Relaxed structures: Ni(111) on BeO(11−20) (wurtzite structure)

The metal film is strained to fit the substrate, and the learned potential PET-MAD placed it. DFT then relaxed the substrate's upper half and the film's two nearest planes, with the rest of the film rigid.

The substrate's slab alone (56 Be and 56 O atoms), relaxed in r2SCAN+rVV10:
112
Lattice="0 8.7249 0 -9.3069 0 0 0 0 26.9725" pbc="T T F"
O -6.225 0.567 5.5
O -1.571 0.567 5.5
O -7.736 2.748 5.502
O -3.082 2.748 5.502
O -6.225 4.93 5.5
O -1.571 4.93 5.5
O -7.736 7.111 5.502
O -3.082 7.111 5.502
Be -6.371 2.07 5.68
Be -1.718 2.07 5.68
Be -7.588 4.251 5.682
Be -2.934 4.251 5.682
Be -6.371 6.433 5.68
Be -1.718 6.433 5.68
Be -7.588 8.614 5.682
Be -2.934 8.614 5.682
Be -5.413 0 6.768
Be -0.759 0 6.768
O -8.527 0.533 6.801
O -3.874 0.533 6.801
Be -8.547 2.181 6.768
Be -3.893 2.181 6.768
O -5.433 2.714 6.8
O -0.779 2.714 6.8
Be -5.413 4.362 6.768
Be -0.759 4.362 6.768
O -8.527 4.895 6.801
O -3.874 4.895 6.801
Be -8.547 6.543 6.768
Be -3.893 6.543 6.768
O -5.433 7.076 6.8
O -0.779 7.076 6.8
O -6.198 0.527 8.163
O -1.545 0.527 8.163
Be -6.208 2.173 8.177
Be -1.554 2.173 8.177
O -7.762 2.708 8.164
O -3.108 2.708 8.164
Be -7.752 4.354 8.178
Be -3.098 4.354 8.178
O -6.198 4.89 8.163
O -1.545 4.89 8.163
Be -6.208 6.536 8.177
Be -1.554 6.536 8.177
O -7.762 7.071 8.164
O -3.108 7.071 8.164
Be -7.752 8.717 8.178
Be -3.098 8.717 8.178
O -8.531 0.528 9.509
O -3.878 0.528 9.509
Be -8.531 2.176 9.509
Be -3.878 2.176 9.509
O -5.429 2.71 9.509
O -0.775 2.71 9.509
Be -5.429 4.357 9.509
Be -0.775 4.357 9.509
O -8.531 4.891 9.509
O -3.878 4.891 9.509
Be -8.531 6.538 9.509
Be -3.878 6.538 9.509
O -5.429 7.072 9.509
O -0.775 7.072 9.509
Be -5.429 8.72 9.509
Be -0.775 8.72 9.509
Be -6.208 2.173 10.84
Be -1.555 2.173 10.84
Be -7.752 4.354 10.841
Be -3.099 4.354 10.841
Be -6.208 6.536 10.84
Be -1.555 6.536 10.84
Be -7.752 8.717 10.841
Be -3.099 8.717 10.841
O -6.198 0.527 10.855
O -1.545 0.527 10.855
O -7.762 2.708 10.855
O -3.108 2.708 10.855
O -6.198 4.889 10.855
O -1.545 4.889 10.855
O -7.762 7.071 10.855
O -3.108 7.071 10.855
O -8.528 0.533 12.217
O -3.874 0.533 12.217
Be -8.547 2.18 12.25
Be -3.893 2.18 12.25
O -5.433 2.714 12.217
O -0.779 2.714 12.217
Be -5.414 4.362 12.25
Be -0.76 4.362 12.25
O -8.528 4.895 12.217
O -3.874 4.895 12.217
Be -8.547 6.543 12.25
Be -3.893 6.543 12.25
O -5.433 7.076 12.217
O -0.779 7.076 12.217
Be -5.414 8.724 12.25
Be -0.76 8.724 12.25
Be -6.373 2.068 13.334
Be -1.719 2.068 13.334
Be -7.586 4.249 13.334
Be -2.933 4.249 13.334
Be -6.373 6.431 13.334
Be -1.719 6.431 13.334
Be -7.586 8.612 13.334
Be -2.933 8.612 13.334
O -6.225 0.566 13.517
O -1.572 0.566 13.517
O -7.735 2.748 13.517
O -3.082 2.748 13.517
O -6.225 4.929 13.517
O -1.572 4.929 13.517
O -7.735 7.11 13.517
O -3.082 7.11 13.517

The strained film alone (60 Ni atoms), relaxed in r2SCAN+rVV10:
60
Lattice="0 8.7249 0 -9.3069 0 0 0 0 26.9725" pbc="T T F"
Ni -7.101 0.218 15.891
Ni -0.275 0.799 15.891
Ni -2.757 1.381 15.891
Ni -5.239 1.963 15.891
Ni -7.721 2.544 15.891
Ni -0.896 3.126 15.891
Ni -3.378 3.708 15.891
Ni -5.86 4.289 15.891
Ni -8.341 4.871 15.891
Ni -1.516 5.452 15.891
Ni -3.998 6.034 15.891
Ni -6.48 6.616 15.891
Ni -8.962 7.198 15.891
Ni -2.137 7.779 15.891
Ni -4.619 8.361 15.891
Ni -1.672 0.429 17.847
Ni -4.154 1.01 17.847
Ni -6.635 1.592 17.847
Ni -9.117 2.174 17.847
Ni -2.292 2.755 17.847
Ni -4.774 3.337 17.847
Ni -7.256 3.919 17.847
Ni -0.431 4.5 17.847
Ni -2.913 5.082 17.847
Ni -5.394 5.664 17.847
Ni -7.876 6.245 17.847
Ni -1.051 6.827 17.847
Ni -3.533 7.409 17.847
Ni -6.015 7.99 17.847
Ni -8.497 8.572 17.847
Ni -3.067 0.058 19.81
Ni -5.548 0.64 19.81
Ni -8.03 1.221 19.81
Ni -1.205 1.803 19.81
Ni -3.687 2.385 19.81
Ni -6.169 2.966 19.81
Ni -8.651 3.548 19.81
Ni -1.826 4.13 19.81
Ni -4.307 4.711 19.81
Ni -6.789 5.293 19.81
Ni -9.271 5.875 19.81
Ni -2.446 6.456 19.81
Ni -4.928 7.038 19.81
Ni -7.41 7.619 19.81
Ni -0.585 8.201 19.81
Ni -6.996 0.252 21.811
Ni -0.171 0.833 21.811
Ni -2.653 1.415 21.811
Ni -5.135 1.997 21.811
Ni -7.617 2.578 21.811
Ni -0.792 3.16 21.811
Ni -3.273 3.742 21.811
Ni -5.755 4.323 21.811
Ni -8.237 4.905 21.811
Ni -1.412 5.487 21.811
Ni -3.894 6.068 21.811
Ni -6.376 6.65 21.811
Ni -8.858 7.232 21.811
Ni -2.033 7.813 21.811
Ni -4.514 8.395 21.811
